Relaxed surfaces of CaMn2O3 (P-3m1)

Miller indices refer to the conventional cell with roughly a = 3.3 Å, c = 7.8 Å. A slab's termination, or an adsorbate's site, needn't be the most stable one. Unless it was free, the lattice is the bulk crystal's, which may come from another functional.

A (01-12) slab (5 Ca, 10 Mn and 15 O atoms), relaxed in r2SCAN+U:
30
Lattice="3.2449 0 0 0 9.5984 0 0 0 24.2487" pbc="T T F"
O 1.622 1.717 7.513
Ca 0 9.577 7.458
Mn 0 3.28 7.634
O 1.622 7.889 7.605
O 1.622 4.833 7.668
Mn 0 6.371 7.698
Ca 1.622 1.626 9.82
O 0 3.32 9.811
Mn 1.622 4.909 9.842
O 0 9.554 9.819
O 0 6.469 9.881
Mn 1.622 8.021 9.853
Ca 0 3.292 12.124
O 1.622 4.987 12.082
Mn 0 6.552 12.093
O 1.622 8.09 12.124
Mn 0 0.03 12.155
O 1.622 1.595 12.167
O 0 0.112 14.367
Mn 1.622 1.673 14.406
O 0 3.261 14.438
Ca 1.622 4.956 14.429
O 0 6.626 14.431
Mn 1.622 8.159 14.396
Mn 0 0.212 16.551
O 1.622 1.748 16.581
Mn 0 3.302 16.615
O 1.622 8.291 16.644
O 1.622 4.865 16.737
Ca 0 6.603 16.792
